Relaxed structures: ZnSe/ZnTe on CdS(001)

Each layer is strained to the substrate's lattice, and an alloy is one quasirandom cell.

A superlattice of the two layers (Se6Te6Zn12), relaxed in r2SCAN:
24
Lattice="4.1458 0 0 0 4.1458 0 0 0 35.1115" pbc="T T T"
Zn 0 0 0.717
Se 2.073 0 2.072
Zn 2.073 2.073 3.416
Se 0 2.073 4.756
Zn 0 0 6.098
Se 2.073 0 7.441
Zn 2.073 2.073 8.784
Se 0 2.073 10.129
Zn 0 0 11.476
Se 2.073 0 12.822
Zn 2.073 2.073 14.169
Se 0 2.073 15.519
Zn 0 0 16.878
Te 2.073 0 18.454
Zn 2.073 2.073 20.035
Te 0 2.073 21.616
Zn 0 0 23.198
Te 2.073 0 24.778
Zn 2.073 2.073 26.358
Te 0 2.073 27.938
Zn 0 0 29.518
Te 2.073 0 31.097
Zn 2.073 2.073 32.676
Te 0 2.073 34.25
